Relaxed structures: F-43m CdS(110) on Pnnm InS(010)

3 cells of CdS(110) on 4 of InS(010), with [1-10] along [001]; the film is strained by +2.1% and −4.6% in the plane and +0.7% along its normal. The learned potential PET-MAD placed the film on the substrate, for up to three pairs of terminations. DFT then relaxed up to 6 Å on each side of the interface, with the rest of the substrate held and the rest of the film rigid, and the same atoms of each slab alone.

The interface (33 Cd, 40 In and 73 S atoms), relaxed in r2SCAN+rVV10:
146
Lattice="3.9544 0 0 0 17.9507 0 0 0 61.44" pbc="T T F"
S 1.962 1.839 6.534
S 1.962 6.327 6.534
S 1.962 10.815 6.534
S 1.962 15.303 6.534
In 3.935 0.785 7.518
In 3.935 5.273 7.518
In 3.935 9.761 7.518
In 3.935 14.248 7.518
In 0.001 3.924 9.945
In 0.001 8.412 9.945
In 0.001 12.9 9.945
In 0.001 17.387 9.945
S 1.977 2.329 10.281
S 1.977 6.816 10.281
S 1.977 11.304 10.281
S 1.977 15.792 10.281
S 0 0.085 12.378
S 0 4.572 12.378
S 0 9.06 12.378
S 0 13.548 12.378
In 1.977 1.684 12.738
In 1.977 6.171 12.738
In 1.977 10.659 12.738
In 1.977 15.147 12.738
In 1.977 2.804 15.289
In 1.977 7.292 15.289
In 1.977 11.779 15.289
In 1.977 16.267 15.289
S 0 4.403 15.649
S 0 8.891 15.649
S 0 13.378 15.649
S 0 17.866 15.649
S 1.977 2.159 17.728
S 1.977 6.647 17.728
S 1.977 11.135 17.728
S 1.977 15.622 17.728
In 0 0.56 18.088
In 0 5.048 18.088
In 0 9.535 18.088
In 0 14.023 18.088
In 0 3.928 20.639
In 0 8.415 20.639
In 0 12.903 20.639
In 0 17.391 20.639
S 1.977 2.328 20.999
S 1.977 6.816 20.999
S 1.977 11.304 20.999
S 1.977 15.791 20.999
S 0 0.085 23.078
S 0 4.572 23.078
S 0 9.06 23.078
S 0 13.548 23.078
In 1.977 1.684 23.438
In 1.977 6.171 23.438
In 1.977 10.659 23.438
In 1.977 15.147 23.438
In 1.977 2.804 25.988
In 1.977 7.292 25.988
In 1.977 11.779 25.988
In 1.977 16.267 25.988
S 0 4.403 26.349
S 0 8.891 26.349
S 0 13.378 26.349
S 0 17.866 26.349
S 1.918 11.17 28.407
S 2.011 15.746 28.415
S 2.014 2.054 28.459
S 1.987 6.628 28.468
In 0.098 14.135 28.642
In 3.888 9.585 28.824
In 0.052 0.428 28.86
In 0.01 5.039 28.853
In 3.209 13.176 30.965
In 0.019 3.708 31.414
In 0.139 16.853 31.353
In 3.842 9.068 31.622
S 1.297 11.833 31.716
S 2.002 2.154 31.79
S 1.85 7.541 31.884
S 2.174 15.316 31.963
S 3.908 4.742 33.809
S 0.149 17.35 33.92
Cd 2.129 0.959 33.995
Cd 1.932 6.324 34.023
S 3.588 10.246 34.028
Cd 1.614 11.839 34.217
Cd 3.891 15.435 35.615
S 1.901 13.779 35.789
Cd 0.015 3.457 35.971
S 1.831 7.606 36.158
Cd 3.812 9.13 36.24
S 1.987 1.965 36.252
Cd 1.915 12.446 37.983
S 3.88 16.634 37.954
Cd 1.902 0.259 38.118
S 3.892 4.757 38.126
S 3.889 10.838 38.091
Cd 1.916 6.236 38.212
S 1.909 1.788 40.16
Cd 3.886 3.353 40.161
S 1.909 7.771 40.16
Cd 3.886 9.336 40.161
S 1.909 13.755 40.16
Cd 3.886 15.32 40.161
Cd 1.909 0.361 42.248
S 3.886 4.779 42.247
Cd 1.909 6.345 42.248
S 3.886 10.763 42.247
Cd 1.909 12.328 42.248
S 3.886 16.746 42.247
S 1.909 1.788 44.334
Cd 3.886 3.353 44.335
S 1.909 7.771 44.334
Cd 3.886 9.336 44.335
S 1.909 13.755 44.334
Cd 3.886 15.32 44.335
Cd 1.909 0.361 46.422
S 3.886 4.779 46.421
Cd 1.909 6.345 46.422
S 3.886 10.763 46.421
Cd 1.909 12.328 46.422
S 3.886 16.746 46.421
S 1.909 1.788 48.508
Cd 3.886 3.353 48.509
S 1.909 7.771 48.508
Cd 3.886 9.336 48.509
S 1.909 13.755 48.508
Cd 3.886 15.32 48.509
Cd 1.909 0.312 50.531
Cd 1.909 6.295 50.531
Cd 1.909 12.279 50.531
S 3.887 4.731 50.631
S 3.887 10.715 50.631
S 3.887 16.699 50.631
S 1.911 1.777 52.598
S 1.911 7.761 52.598
S 1.911 13.744 52.598
Cd 3.889 3.336 52.802
Cd 3.889 9.319 52.802
Cd 3.889 15.303 52.802
Cd 1.91 5.909 54.22
Cd 1.91 11.893 54.22
Cd 1.91 17.876 54.22
S 3.888 4.654 54.92
S 3.888 10.638 54.92
S 3.888 16.621 54.92

The strained slab of F-43m CdS(110) alone (33 Cd and 33 S atoms), relaxed in r2SCAN+rVV10:
66
Lattice="3.9544 0 0 0 17.9507 0 0 0 34.56" pbc="T T F"
S 3.896 4.667 6.695
S 3.896 10.651 6.695
S 3.896 16.634 6.695
Cd 1.918 5.922 7.394
Cd 1.918 11.906 7.394
Cd 1.918 17.889 7.394
Cd 3.897 3.349 8.813
Cd 3.897 9.333 8.813
Cd 3.897 15.316 8.813
S 1.919 1.79 9.016
S 1.919 7.774 9.016
S 1.919 13.758 9.016
S 3.895 4.744 10.985
S 3.895 10.728 10.985
S 3.895 16.711 10.985
Cd 1.918 0.325 11.082
Cd 1.918 6.308 11.082
Cd 1.918 12.292 11.082
S 1.917 1.8 13.105
Cd 3.895 3.366 13.107
S 1.917 7.784 13.105
Cd 3.895 9.35 13.107
S 1.917 13.768 13.105
Cd 3.895 15.333 13.107
Cd 1.918 0.374 15.194
S 3.894 4.792 15.192
Cd 1.918 6.358 15.194
S 3.894 10.776 15.192
Cd 1.918 12.341 15.194
S 3.894 16.759 15.192
S 1.917 1.8 17.279
Cd 3.895 3.366 17.281
S 1.917 7.784 17.279
Cd 3.895 9.35 17.281
S 1.917 13.768 17.279
Cd 3.895 15.333 17.281
Cd 1.918 0.374 19.368
S 3.894 4.792 19.366
Cd 1.918 6.358 19.368
S 3.894 10.776 19.366
Cd 1.918 12.341 19.368
S 3.894 16.759 19.366
S 1.917 1.8 21.453
Cd 3.895 3.366 21.455
S 1.917 7.784 21.453
Cd 3.895 9.35 21.455
S 1.917 13.768 21.453
Cd 3.895 15.333 21.455
Cd 1.918 0.325 23.476
Cd 1.918 6.308 23.476
Cd 1.918 12.292 23.476
S 3.895 4.745 23.576
S 3.895 10.728 23.576
S 3.895 16.712 23.576
S 1.919 1.79 25.544
S 1.919 7.774 25.544
S 1.919 13.757 25.544
Cd 3.897 3.349 25.747
Cd 3.897 9.332 25.747
Cd 3.897 15.316 25.747
Cd 1.919 5.922 27.165
Cd 1.919 11.906 27.165
Cd 1.919 17.889 27.165
S 3.896 4.667 27.865
S 3.896 10.651 27.865
S 3.896 16.634 27.865
